Relaxed point defects in K3Na2Hf4Au3O12 (C2/m)

Each is one defect in a periodic cell, named by the atoms that it adds and removes. Nearby atoms may have rearranged, and its site needn't be the most stable one. Unless it was free, the lattice is the bulk crystal's, which may come from another functional.

Na in place of one O atom (Au9Hf12K9Na7O35, charge -3), loosely relaxed in r2SCAN:
72
Lattice="8.5739 4.9518 -0.0262 8.5739 -4.9518 -0.0262 -0.0265 0 -12.3416" pbc="T T T"
K 8.569 -1.562 -12.355
K 2.806 1.402 -12.317
O 4.853 -1.893 -10.566
O 13.16 -0.049 -10.576
O 4.795 1.71 -10.552
O 10.549 1.919 -10.574
O 7.662 -3.204 -10.501
O 7.357 -0.092 -10.45
O 7.733 2.994 -10.535
O 10.592 -2.085 -10.353
O 1.588 -0.052 -10.407
Hf 12.296 1.63 -9.456
Hf 6.597 -1.69 -9.374
Hf 12.413 -1.577 -9.413
Hf 6.572 1.625 -9.415
Hf 9.457 3.244 -9.384
Hf 9.363 -3.365 -9.342
Na 3.765 -0.069 -9.244
Na 15.182 0.004 -9.011
Na 9.359 -0.066 -8.881
O 11.515 0.024 -8.676
O 5.594 3.073 -8.555
O 5.452 -3.071 -8.307
O 8.293 -1.983 -8.326
O 5.912 -0.036 -8.276
O 8.311 1.902 -8.27
O 11.256 3.039 -8.325
O 0.204 -0.08 -8.246
Au 11.205 -3.34 -7.16
Au 12.484 -1.126 -6.321
Au 11.422 3.093 -6.263
Au 5.626 -3.241 -6.235
Na 8.438 -1.806 -6.17
Au 15.052 -1.027 -6.199
Au 5.635 -0.024 -6.236
Au 10.334 0.252 -6.184
Au 8.33 1.917 -6.201
Au 0.311 0.063 -6.149
O 5.936 -3.044 -4.189
O 5.434 -0.019 -4.2
O 8.662 1.88 -4.159
O 11.576 3.015 -4.215
O 17.055 0.027 -4.142
O 11.541 -3.14 -4.043
O 8.744 -1.888 -4.031
O 5.809 3.019 -3.894
O 11.366 -0.077 -3.799
Na 13.479 0.014 -3.512
Na 1.969 -0.078 -3.257
Na 7.619 -0.019 -3.253
Hf 7.715 -3.298 -3.057
Hf 4.782 -1.691 -3.1
Hf 10.482 1.555 -3.102
Hf 10.525 -1.716 -3.048
Hf 4.707 1.638 -3.045
Hf 7.592 3.25 -3.038
O 6.545 -1.899 -1.957
O 4.081 -0.103 -1.977
O 15.499 -0.022 -2.027
O 12.268 1.887 -1.986
O 9.661 0.001 -1.933
O 6.653 1.766 -1.868
O 9.429 3.036 -1.942
O 9.396 -3.161 -1.831
O 12.258 -1.992 -1.795
K 14.305 -1.593 -0.095
K 2.838 -1.528 -0.101
K 5.762 -0.052 -0.094
K 11.452 -0.03 -0.129
K 8.594 1.454 -0.06
K 14.296 1.465 -0.126
K 8.553 4.861 -0.053

Na in place of one O atom (Au9Hf12K9Na7O35, charge -2, atomic moments summing to 0.8 μB), loosely relaxed in r2SCAN:
72
Lattice="8.5739 4.9518 -0.0262 8.5739 -4.9518 -0.0262 -0.0265 0 -12.3416" pbc="T T T"
K 8.58 -1.554 -12.346
K 2.823 1.452 -12.258
O 4.902 -1.852 -10.551
O 13.199 -0.023 -10.565
O 10.573 1.942 -10.578
O 7.702 -3.168 -10.47
O 4.832 1.783 -10.48
O 7.749 3.008 -10.535
O 7.388 -0.054 -10.43
O 1.594 -0.024 -10.356
O 10.655 -2.104 -10.184
Hf 12.33 1.697 -9.456
Hf 12.476 -1.508 -9.365
Hf 6.616 1.647 -9.396
Hf 9.471 3.252 -9.383
Hf 9.348 -3.369 -9.27
Hf 6.632 -1.646 -9.335
Na 3.795 -0.018 -9.263
Na 15.178 0.048 -9.241
Na 9.428 -0.049 -8.934
O 11.571 0.097 -8.654
O 5.687 3.15 -8.477
O 5.501 -3.067 -8.296
O 8.331 -1.932 -8.285
O 5.924 -0.001 -8.266
O 8.358 1.89 -8.265
O 11.289 3.091 -8.34
O 8.625 4.841 -8.293
Au 2.438 1.013 -6.893
Au 12.087 -1.634 -6.482
Au 11.471 3.194 -6.27
Au 5.686 -3.211 -6.247
Na 8.773 -1.741 -6.171
Au 14.683 -1.28 -6.227
Au 5.631 0.015 -6.227
Au 10.608 0.491 -6.202
Au 8.358 1.881 -6.201
Au 8.527 4.912 -6.229
O 5.913 -3.057 -4.208
O 5.434 -0.009 -4.196
O 16.914 -0.006 -4.204
O 8.649 1.855 -4.161
O 11.571 3.044 -4.221
O 11.537 -3.136 -4.025
O 8.753 -1.9 -4.031
O 5.83 3.014 -4.001
O 11.36 -0.109 -3.818
Na 13.471 0.003 -3.513
Na 1.91 -0.068 -3.328
Na 7.615 -0.034 -3.275
Hf 7.692 -3.293 -3.065
Hf 4.773 -1.68 -3.109
Hf 10.488 1.541 -3.138
Hf 10.519 -1.724 -3.01
Hf 4.709 1.639 -3.045
Hf 7.6 3.247 -3.027
O 6.544 -1.897 -1.98
O 4.092 -0.083 -1.978
O 15.496 -0.028 -2.017
O 12.259 1.893 -2.004
O 9.421 3.043 -1.977
O 9.671 0.003 -1.929
O 6.614 1.796 -1.895
O 9.382 -3.178 -1.833
O 12.274 -1.985 -1.788
K 14.311 -1.579 -0.091
K 2.826 -1.499 -0.13
K 5.776 -0.028 -0.085
K 11.491 0.018 -0.142
K 8.6 1.474 -0.074
K 14.312 1.498 -0.127
K 8.577 4.879 -0.051

Na in place of one O atom (Au9Hf12K9Na7O35, charge -4, atomic moments summing to 0.7 μB), loosely relaxed in r2SCAN:
72
Lattice="8.5739 4.9518 -0.0262 8.5739 -4.9518 -0.0262 -0.0265 0 -12.3416" pbc="T T T"
K 8.548 -1.533 -12.337
K 2.792 1.426 -12.326
O 10.52 1.901 -10.66
O 7.609 -3.125 -10.564
O 4.795 -1.895 -10.58
O 13.142 -0.058 -10.555
O 7.679 2.862 -10.604
O 4.742 1.715 -10.522
O 1.702 -0.055 -10.382
O 7.288 -0.1 -10.441
O 10.54 -2.11 -10.334
Hf 12.21 1.643 -9.494
Hf 9.232 -3.419 -9.356
Hf 6.525 -1.688 -9.388
Hf 12.358 -1.601 -9.425
Hf 6.543 1.613 -9.395
Hf 9.372 3.236 -9.446
Na 3.659 -0.032 -9.033
Na 14.906 0.039 -8.955
Na 9.315 -0.135 -8.875
O 8.395 4.798 -8.753
O 11.466 0.026 -8.699
O 5.534 3.021 -8.499
O 5.338 -2.995 -8.296
O 8.205 -2.017 -8.32
O 5.866 -0.042 -8.254
O 8.317 1.84 -8.285
O 11.149 2.977 -8.33
Au 11.326 -2.769 -7.004
Au 1.078 0.239 -6.537
Au 13.087 -0.854 -6.348
Au 11.408 2.94 -6.264
Au 5.569 -3.168 -6.193
Au 15.718 -0.608 -6.15
Au 10.463 -0.057 -6.202
Au 5.66 -0.037 -6.217
Au 8.493 1.84 -6.208
Na 8.36 -2.034 -6.144
O 5.442 -0.039 -4.195
O 11.612 2.931 -4.213
O 5.944 -3.054 -4.119
O 11.585 -3.061 -4.09
O 8.708 1.86 -4.142
O 8.718 -1.936 -3.997
O 5.868 3.011 -3.968
O 17.003 -0.029 -3.874
O 11.32 -0.067 -3.831
Na 2.02 -0.053 -3.656
Na 13.449 -0.018 -3.426
Na 7.622 -0.039 -3.263
Hf 4.792 -1.697 -3.053
Hf 4.747 1.66 -3.058
Hf 7.712 -3.353 -2.971
Hf 10.509 -1.721 -3.049
Hf 10.479 1.559 -3.046
Hf 7.61 3.274 -3.011
O 4.047 -0.081 -2.014
O 6.513 -1.883 -1.885
O 15.392 -0.059 -1.899
O 9.672 -0.028 -1.92
O 6.581 1.729 -1.867
O 12.265 1.881 -1.939
O 9.403 2.964 -1.875
O 9.401 -3.123 -1.773
O 12.279 -1.97 -1.821
K 14.288 -1.626 -0.066
K 2.817 -1.484 -0.107
K 5.676 -0.044 -0.063
K 11.458 -0.046 -0.126
K 8.537 1.377 -0.079
K 14.257 1.457 -0.093
K 8.567 4.844 -0.026

Na in place of one Hf atom (Au9Hf11K9Na7O36, charge -3), loosely relaxed in r2SCAN:
72
Lattice="8.5739 4.9518 -0.0262 8.5739 -4.9518 -0.0262 -0.0265 0 -12.3416" pbc="T T T"
K 8.485 -1.581 -12.363
K 8.52 -4.927 -12.328
K 2.859 -1.502 -12.316
K 8.573 1.496 -12.32
K 14.251 -1.473 -12.249
K 11.316 -0.114 -12.196
K 2.969 1.528 -12.177
O 10.294 -1.947 -10.573
O 5.075 1.654 -10.565
O 13.15 0.255 -10.538
O 10.583 1.906 -10.478
O 7.762 3.064 -10.469
O 7.616 -3.129 -10.43
O 4.883 -1.759 -10.431
O 7.453 -0.066 -10.397
O 1.619 -0.018 -10.415
Hf 12.368 1.624 -9.353
Hf 9.522 -3.287 -9.338
Hf 6.645 -1.653 -9.34
Hf 6.626 1.659 -9.338
Hf 9.506 3.3 -9.293
Na 12.364 -1.651 -9.195
Na 15.122 -0.004 -9.153
Na 9.554 -0.084 -9.114
Na 3.836 0.087 -9.105
O 8.534 1.792 -8.264
O 11.302 3.216 -8.278
O 11.114 -3.269 -8.165
O 5.562 -3.051 -8.217
O 8.401 -1.891 -8.22
O 0.116 -0.056 -8.238
O 5.989 -0.011 -8.204
O 11.596 0.244 -8.161
O 5.807 3.031 -8.168
Au 17.063 -0.029 -6.269
Au 5.681 -3.156 -6.203
Au 11.361 -3.221 -6.194
Au 8.554 -1.796 -6.204
Au 5.714 0.007 -6.197
Au 11.386 0.083 -6.193
Au 8.617 1.756 -6.228
Au 5.787 3.134 -6.184
Au 11.413 3.233 -6.247
O 5.819 -3.096 -4.154
O 8.706 -1.862 -4.153
O 5.436 0.021 -4.153
O 16.865 -0.008 -4.208
O 8.695 1.879 -4.156
O 11.536 3.087 -4.179
O 11.566 -3.06 -4.143
O 11.156 -0.008 -4.141
O 5.826 3.086 -4.117
Na 1.891 0.013 -3.418
Na 7.613 0.001 -3.428
Na 13.324 -0.002 -3.414
Hf 7.615 -3.304 -3.109
Hf 10.479 -1.653 -3.057
Hf 4.747 -1.643 -3.1
Hf 10.472 1.649 -3.077
Hf 7.61 3.302 -3.068
Hf 4.752 1.664 -3.04
O 9.382 -3.094 -1.993
O 6.539 -1.865 -2.024
O 4.067 -0.007 -1.98
O 9.767 0.002 -1.981
O 15.49 0.012 -2.026
O 12.245 1.897 -1.998
O 9.386 3.073 -1.964
O 12.241 -1.884 -1.948
O 6.536 1.892 -1.944
K 14.267 1.592 -0.057
K 5.803 -0.039 -0.031

Hf in place of one O atom (Au9Hf13K9Na6O35, charge +2), loosely relaxed in r2SCAN:
72
Lattice="8.5739 4.9518 -0.0262 8.5739 -4.9518 -0.0262 -0.0265 0 -12.3416" pbc="T T T"
K 11.399 -0.05 -12.294
O 7.65 -3.072 -10.449
O 4.844 -1.931 -10.435
O 7.294 0.006 -10.364
O 7.723 3.064 -10.375
O 10.521 -1.809 -10.294
O 1.338 -0.039 -10.286
O 13.011 -0.017 -10.253
O 4.828 1.949 -10.319
O 10.563 1.934 -10.29
Na 3.845 -0.056 -9.73
Hf 9.397 -3.18 -9.427
Hf 6.58 -1.625 -9.299
Na 15.176 0.04 -9.323
Hf 12.383 1.623 -9.272
Hf 6.599 1.656 -9.28
Hf 9.432 3.222 -9.288
Na 9.444 -0.002 -9.107
Hf 12.363 -1.674 -9.037
O 2.719 1.388 -8.568
O 5.723 3.238 -8.257
O 5.563 -3.094 -8.212
O 8.371 -1.859 -8.243
O 5.791 0.006 -8.248
O 11.516 0.102 -8.189
O 8.397 1.808 -8.198
O 2.791 -1.512 -8.124
Hf 2.657 0.348 -6.966
Au 0.005 0.009 -6.799
Au 5.745 -3.212 -6.187
Au 12.041 -2.345 -6.187
Au 8.574 -1.866 -6.202
Au 5.508 -0.007 -6.228
Au 11.145 0.142 -6.175
Au 8.561 1.777 -6.162
Au 6.055 3.358 -6.228
Au 11.514 2.867 -6.113
O 5.824 -3.119 -4.17
O 8.709 -1.909 -4.187
O 5.375 -0.041 -4.207
O 11.083 -0.031 -4.155
O 16.895 -0.035 -4.231
O 5.866 3.064 -4.197
O 8.714 1.833 -4.148
O 11.556 2.966 -4.12
O 11.489 -3.205 -4.029
Na 7.593 -0.038 -3.434
Na 13.308 -0.033 -3.359
Hf 7.632 -3.391 -3.153
Na 1.877 -0.08 -3.216
Hf 10.472 -1.736 -3.061
Hf 4.735 1.635 -3.067
Hf 7.621 3.312 -3.118
Hf 4.773 -1.693 -3.024
Hf 10.439 1.584 -2.986
O 9.36 -3.109 -1.954
O 6.521 -1.91 -1.986
O 12.275 -1.861 -1.957
O 4.071 -0.03 -1.957
O 15.448 -0.026 -2.042
O 6.517 1.868 -1.974
O 9.779 -0.044 -1.917
O 12.237 1.859 -1.925
O 9.379 3.05 -1.945
K 8.465 -1.527 -0.122
K 14.24 -1.544 -0.059
K 5.789 0.003 -0.115
K 17.095 -0.029 -0.115
K 14.243 1.484 -0.104
K 2.779 -1.54 -0.037
K 8.516 1.519 -0.039
K 2.815 1.575 -0.02

Hf in place of one O atom (Au9Hf13K9Na6O35, charge +4), loosely relaxed in r2SCAN:
72
Lattice="8.5739 4.9518 -0.0262 8.5739 -4.9518 -0.0262 -0.0265 0 -12.3416" pbc="T T T"
K 8.591 4.897 -12.363
K 2.755 1.567 -12.348
O 7.262 -0.047 -10.474
O 10.725 1.951 -10.495
O 4.932 -1.92 -10.443
Na 9.42 0.228 -10.424
O 7.858 -3.106 -10.299
O 13.08 -0.09 -10.324
O 7.865 2.9 -10.256
O 1.721 0.042 -10.205
O 4.844 1.831 -10.234
O 10.475 -1.6 -9.641
Hf 12.454 1.693 -9.361
Hf 6.621 -1.677 -9.343
Hf 6.679 1.544 -9.269
Hf 9.641 3.253 -9.285
Hf 12.578 -1.637 -9.154
Hf 9.45 -3.438 -9.119
Na 15.28 -0.017 -9.066
Na 3.834 -0.005 -8.845
O 8.845 1.213 -8.311
O 5.617 -3.101 -8.224
O 6.033 -0.068 -8.193
O 11.366 3.026 -8.222
O 5.773 3.088 -8.186
O 8.785 4.809 -8.169
O 8.352 -1.85 -8.075
O 11.801 0.087 -8.067
Hf 9.866 -0.514 -7.726
Au 11.286 -2.958 -6.85
Au 5.705 -3.204 -6.168
Au 5.71 -0.026 -6.18
Au 8.667 1.622 -6.235
Au 11.438 3.139 -6.191
Au 5.789 3.152 -6.155
Au 8.52 4.86 -6.157
Au 8.319 -1.893 -6.012
Au 11.792 0.07 -5.971
O 11.526 -3.007 -4.251
O 5.818 -3.127 -4.157
O 5.422 -0.016 -4.197
O 16.83 -0.001 -4.199
O 8.685 1.865 -4.235
O 5.792 3.111 -4.162
O 11.527 3.054 -4.192
O 8.631 -1.858 -4.069
O 11.241 -0.018 -4.074
Na 1.889 0.013 -3.47
Na 7.572 0.017 -3.313
Na 13.352 -0.015 -3.196
Hf 4.669 1.643 -3.152
Hf 4.728 -1.653 -3.091
Hf 10.492 -1.719 -3.08
Hf 10.45 1.651 -3.067
Hf 7.576 3.276 -3.102
Hf 7.579 -3.347 -3.028
O 9.375 -3.119 -1.953
O 6.478 -1.915 -1.961
O 3.997 0 -2.047
O 9.761 0.002 -1.974
O 15.479 -0.045 -1.975
O 6.495 1.864 -2.022
O 12.226 1.892 -1.985
O 9.352 3.054 -2.008
O 12.229 -1.912 -1.938
K 8.399 -1.568 -0.2
K 11.596 0.041 -0.207
K 8.39 1.559 -0.242
K 14.267 -1.622 -0.07
K 2.811 -1.469 -0.123
K 5.602 -0.006 -0.08
K 14.276 1.475 -0.097

Hf in place of one O atom (Au9Hf13K9Na6O35, charge +6), relaxed in r2SCAN:
72
Lattice="8.5739 4.9518 -0.0262 8.5739 -4.9518 -0.0262 -0.0265 0 -12.3416" pbc="T T T"
O 7.635 -3.023 -10.441
O 4.721 -1.876 -10.415
O 10.525 -1.896 -10.395
O 7.231 0.001 -10.388
O 13.015 0.001 -10.351
O 4.721 1.877 -10.415
O 10.525 1.897 -10.396
O 7.634 3.025 -10.44
Hf 6.448 -1.591 -9.354
Hf 6.448 1.592 -9.352
Hf 9.252 -2.953 -9.332
Hf 12.329 -1.606 -9.325
Na 3.79 0.001 -9.349
Hf 12.328 1.608 -9.325
Hf 9.251 2.953 -9.332
Na 15.178 0.002 -9.194
Na 9.415 0 -9.131
O 0.525 0 -8.778
O 5.757 0 -8.251
O 11.52 0.001 -8.263
O 11.1 -3.379 -8.162
O 5.471 -3.085 -8.236
O 8.272 -1.716 -8.219
O 8.272 1.716 -8.218
O 5.471 3.088 -8.235
O 11.101 3.38 -8.163
Hf 1.662 0.001 -7.066
Au 5.718 -3.123 -6.225
Au 11.611 -2.949 -6.154
Au 8.62 -1.908 -6.221
Au 5.688 -0.001 -6.215
Au 11.379 0.001 -6.233
Au 8.617 1.906 -6.219
Au 11.613 2.953 -6.155
Au 5.718 3.125 -6.224
Au 16.311 0.007 -6.064
O 5.991 -3.09 -4.232
O 11.71 -3.04 -4.196
O 8.864 -1.948 -4.246
O 5.569 -0.001 -4.22
O 11.249 0 -4.239
O 8.862 1.943 -4.245
O 11.71 3.04 -4.197
O 5.991 3.089 -4.232
O 0.036 -0.002 -4.122
Na 7.768 -0.002 -3.498
Na 13.441 0 -3.393
Na 2.095 0 -3.232
Hf 7.766 -3.304 -3.075
Hf 4.919 -1.656 -3.092
Hf 10.593 -1.637 -3.085
Hf 10.592 1.636 -3.086
Hf 4.918 1.655 -3.091
Hf 7.766 3.301 -3.076
O 4.172 -0.001 -2.051
O 9.868 -0.001 -2.054
O 15.64 -0.001 -2.054
O 9.509 -3.051 -1.977
O 6.659 -1.898 -2.016
O 12.371 -1.88 -2.03
O 6.659 1.896 -2.015
O 12.37 1.879 -2.032
O 9.51 3.05 -1.977
K 2.935 -1.571 -0.153
K 5.828 0 -0.168
K 2.935 1.57 -0.152
K 8.567 -1.484 -0.141
K 14.319 -1.518 -0.131
K 0.123 -0.001 -0.06
K 11.514 0 -0.122
K 8.567 1.485 -0.14
K 14.319 1.517 -0.131

Hf in place of one O atom (Au9Hf13K9Na6O35, charge -2), loosely relaxed in r2SCAN:
72
Lattice="8.5739 4.9518 -0.0262 8.5739 -4.9518 -0.0262 -0.0265 0 -12.3416" pbc="T T T"
K 2.881 -1.56 -12.292
O 7.324 -0.113 -10.593
O 10.58 1.729 -10.53
O 4.786 1.805 -10.468
O 7.647 3.049 -10.549
O 7.696 -3.232 -10.424
O 10.63 -2.196 -10.374
O 4.82 -2.059 -10.37
O 1.613 -0.082 -10.388
O 13.074 -0.142 -10.221
Na 9.42 -0.068 -9.905
Hf 9.377 -3.503 -9.379
Hf 6.568 -1.67 -9.372
Hf 6.654 1.533 -9.383
Hf 9.445 3.109 -9.398
Hf 12.382 -1.785 -9.338
Na 3.758 -0.156 -9.192
Na 15.147 -0.105 -9.109
Hf 12.265 1.562 -9.124
O 8.591 -1.711 -8.472
O 11.097 -0.286 -8.51
O 5.871 -0.074 -8.491
O 8.432 1.645 -8.501
O 11.209 3.046 -8.442
O 8.679 4.787 -8.266
O 5.644 -3.113 -8.199
O 5.569 2.95 -8.227
Hf 9.863 -1.032 -7.138
Au 11.145 -3.382 -7.05
Au 5.877 -2.967 -6.176
Au 11.981 0.967 -6.223
Au 5.792 3.036 -6.193
Au 8.514 4.854 -6.226
Au 2.577 -1.099 -6.075
Au 4.765 0.353 -6.14
Au 7.396 -0.534 -5.993
Au 9.362 1.282 -5.981
O 5.959 -2.988 -4.16
O 16.913 -0.005 -4.235
O 5.939 3.061 -4.17
O 11.656 -3.021 -4.09
O 8.895 -1.925 -4.104
O 5.656 -0.022 -3.901
O 11.317 0.004 -3.924
O 8.804 1.914 -3.927
O 11.647 3.031 -3.943
Na 1.985 0.014 -3.306
Na 13.482 0.022 -3.35
Na 7.779 -0.006 -3.185
Hf 7.772 -3.25 -3.079
Hf 4.797 1.639 -3.076
Hf 10.61 -1.66 -3.041
Hf 4.825 -1.63 -2.984
Hf 7.704 3.295 -3.002
Hf 10.594 1.625 -2.935
O 15.546 0.031 -2.023
O 9.477 -3.167 -1.894
O 6.653 -1.923 -1.88
O 4.033 -0.003 -1.931
O 6.597 1.936 -1.9
O 12.374 -1.907 -1.834
O 9.807 -0.027 -1.814
O 12.39 1.833 -1.786
O 9.464 3.156 -1.818
K 8.609 -1.631 -0.078
K 14.307 -1.526 -0.051
K 5.736 0.023 -0.122
K 2.85 1.421 -0.068
K 8.549 1.496 -0.114
K 8.604 4.903 -0.071
K 11.592 -0.045 -0.037
K 14.34 1.461 -0.044

Hf in place of one O atom (Au9Hf13K9Na6O35, charge -4), loosely relaxed in r2SCAN:
72
Lattice="8.5739 4.9518 -0.0262 8.5739 -4.9518 -0.0262 -0.0265 0 -12.3416" pbc="T T T"
K 8.524 4.849 -12.356
K 8.525 -1.661 -12.333
K 14.305 1.474 -12.336
O 10.721 1.78 -10.653
O 4.93 1.72 -10.556
O 7.77 3.002 -10.581
O 10.784 -2.118 -10.542
O 1.778 -0.05 -10.533
O 5.036 -1.968 -10.359
O 7.344 -0.164 -10.434
O 13.257 -0.045 -10.424
O 7.758 -3.189 -10.32
Na 9.538 0.008 -9.896
Hf 12.603 -1.749 -9.499
Hf 9.581 -3.5 -9.418
Na 3.933 -0.152 -9.413
Hf 9.563 3.203 -9.394
Hf 6.785 1.627 -9.344
Hf 12.368 1.608 -9.345
Hf 6.776 -1.696 -9.181
Na 15.285 -0.024 -9.074
O 11.361 -0.15 -8.667
O 8.914 -1.661 -8.573
O 0.252 -0.146 -8.454
O 8.593 1.692 -8.508
O 5.764 3.048 -8.463
O 11.368 3.081 -8.517
O 5.584 -3.16 -8.181
O 5.952 -0.018 -8.243
Au 3.11 1.593 -7.407
Hf 10.321 -1.034 -7.225
Au 5.521 0.025 -6.228
Au 14.141 1.688 -6.157
Au 7.675 -1.655 -6.112
Au 2.648 -0.761 -6.136
Au 11.466 1.354 -6.098
Au 9.367 -3.69 -6.005
Au 12.768 -1.213 -6.007
Au 8.869 0.745 -5.918
O 5.344 -0.035 -4.195
O 5.786 -3.14 -4.102
O 16.828 -0.025 -4.057
O 5.809 3.053 -4.063
O 8.647 1.838 -3.953
O 11.479 -3.105 -3.918
O 11.484 3.015 -3.935
O 8.652 -1.824 -3.792
O 11.142 -0.058 -3.802
Na 1.851 -0.048 -3.259
Na 13.308 -0.034 -3.199
Na 7.528 -0.02 -3.143
Hf 4.712 1.676 -3.066
Hf 7.557 3.289 -3.064
Hf 7.638 -3.363 -2.987
Hf 4.688 -1.71 -3.004
Hf 10.46 -1.695 -2.927
Hf 10.416 1.597 -2.932
O 6.481 -1.931 -1.878
O 4.092 -0.063 -1.941
O 15.388 -0.037 -1.896
O 6.518 1.772 -1.89
O 9.362 -3.254 -1.778
O 12.331 -1.893 -1.811
O 12.308 1.806 -1.831
O 9.364 3.082 -1.814
O 9.704 -0.043 -1.7
K 14.344 -1.592 -0.078
K 2.855 -1.544 -0.072
K 11.599 -0.073 -0.063
K 2.904 1.384 -0.099
K 8.474 1.445 -0.097
K 5.745 -0.096 -0.034

Hf in place of one O atom (Au9Hf13K9Na6O35, charge +3, atomic moments summing to 0.8 μB), relaxed in r2SCAN:
72
Lattice="8.5739 4.9518 -0.0262 8.5739 -4.9518 -0.0262 -0.0265 0 -12.3416" pbc="T T T"
K 14.25 -1.601 -12.378
K 2.822 1.504 -12.347
K 8.588 4.924 -12.336
O 10.675 1.992 -10.537
O 4.947 -1.864 -10.428
O 7.318 -0.014 -10.446
O 13.181 -0.03 -10.297
O 4.905 1.859 -10.282
O 7.826 2.999 -10.282
O 7.842 -3.066 -10.214
O 10.75 -2.084 -10.249
O 1.705 0.025 -10.237
Na 9.55 -0.031 -10.127
Hf 12.414 1.712 -9.401
Hf 6.648 -1.621 -9.305
Hf 6.684 1.611 -9.284
Hf 9.606 3.295 -9.308
Hf 9.546 -3.342 -9.186
Hf 12.496 -1.615 -9.245
Na 15.286 0.019 -9.024
Na 3.83 0.013 -8.841
O 11.224 0.076 -8.646
O 5.588 -3.048 -8.227
O 8.637 -1.502 -8.209
O 6.039 -0.017 -8.174
O 8.724 1.498 -8.19
O 11.346 3.01 -8.217
O 5.726 3.085 -8.195
O 0.284 -0.067 -8.127
Hf 9.863 -0.075 -7.29
Au 11.319 -2.766 -6.894
Au 5.711 -3.162 -6.188
Au 5.724 -0.034 -6.165
Au 11.416 2.983 -6.186
Au 5.795 3.089 -6.164
Au 8.524 4.895 -6.154
Au 8.405 -1.989 -6.125
Au 8.49 1.868 -6.118
Au 12.232 -0.108 -5.988
O 5.809 -3.144 -4.169
O 11.522 -3.054 -4.238
O 5.42 -0.056 -4.187
O 16.793 -0.055 -4.189
O 5.814 3.047 -4.157
O 11.509 2.978 -4.182
O 8.62 -1.953 -4.14
O 11.036 -0.044 -4.113
O 8.628 1.843 -4.13
Na 1.874 -0.031 -3.482
Na 7.562 -0.05 -3.286
Na 13.287 -0.045 -3.204
Hf 4.713 -1.697 -3.089
Hf 10.471 -1.737 -3.102
Hf 4.655 1.615 -3.138
Hf 7.569 -3.374 -3.031
Hf 10.428 1.579 -3.029
Hf 7.556 3.254 -3.004
O 9.342 -3.141 -1.966
O 6.472 -1.936 -1.965
O 12.223 -1.913 -1.968
O 4.003 -0.043 -2.049
O 6.469 1.845 -1.961
O 12.221 1.83 -1.974
O 9.34 3.04 -1.955
O 9.719 -0.046 -1.92
O 15.451 -0.048 -1.945
K 8.448 -1.608 -0.146
K 2.814 -1.473 -0.134
K 5.653 -0.009 -0.076
K 11.559 -0.044 -0.146
K 8.479 1.53 -0.11
K 14.263 1.488 -0.073

Hf in place of one O atom (Au9Hf13K9Na6O35, charge -3, atomic moments summing to 0.8 μB), loosely relaxed in r2SCAN:
72
Lattice="8.5739 4.9518 -0.0262 8.5739 -4.9518 -0.0262 -0.0265 0 -12.3416" pbc="T T T"
K 8.529 4.842 -12.362
K 8.524 -1.644 -12.342
K 14.286 1.478 -12.337
O 10.729 1.778 -10.615
O 7.771 2.995 -10.559
O 10.788 -2.155 -10.492
O 1.777 -0.067 -10.507
O 4.925 1.715 -10.528
O 7.337 -0.166 -10.431
O 13.239 -0.062 -10.405
O 7.769 -3.196 -10.33
O 5.021 -1.98 -10.332
Na 9.528 0.006 -9.88
Hf 12.602 -1.754 -9.471
Hf 9.553 -3.516 -9.415
Na 3.918 -0.158 -9.388
Hf 9.565 3.191 -9.362
Hf 6.785 1.625 -9.332
Hf 12.357 1.596 -9.302
Hf 6.755 -1.699 -9.187
Na 15.29 -0.052 -9.113
O 8.906 -1.675 -8.553
O 11.34 -0.183 -8.646
O 8.586 1.684 -8.475
O 8.821 4.797 -8.452
O 5.76 3.04 -8.426
O 11.361 3.065 -8.449
O 5.619 -3.193 -8.179
O 5.947 -0.029 -8.239
Au 3.14 1.558 -7.28
Hf 10.3 -1.092 -7.219
Au 5.533 0.04 -6.233
Au 14.214 1.663 -6.164
Au 7.679 -1.63 -6.087
Au 12.873 -1.188 -6.06
Au 11.56 1.255 -6.126
Au 9.308 -3.739 -6.046
Au 2.688 -0.759 -5.983
Au 8.909 0.743 -5.933
O 5.349 -0.019 -4.208
O 5.796 -3.133 -4.115
O 16.827 0.003 -4.084
O 5.787 3.076 -4.108
O 11.482 -3.066 -3.971
O 8.651 1.869 -4.008
O 11.48 3.032 -4.012
O 8.65 -1.82 -3.81
O 11.144 -0.052 -3.84
Na 1.848 -0.019 -3.212
Na 7.529 0.002 -3.167
Na 13.303 -0.022 -3.194
Hf 4.702 1.693 -3.084
Hf 7.551 3.306 -3.097
Hf 7.637 -3.352 -2.985
Hf 4.692 -1.695 -3.022
Hf 10.407 1.605 -2.964
Hf 10.458 -1.681 -2.943
O 4.074 -0.051 -1.968
O 6.462 -1.917 -1.891
O 15.389 -0.031 -1.911
O 6.512 1.8 -1.932
O 12.281 1.834 -1.88
O 9.359 3.094 -1.854
O 9.364 -3.238 -1.788
O 12.317 -1.89 -1.823
O 9.702 -0.012 -1.735
K 2.848 -1.555 -0.065
K 14.339 -1.597 -0.077
K 11.585 -0.062 -0.062
K 2.898 1.389 -0.088
K 8.464 1.467 -0.114
K 5.731 -0.078 -0.041
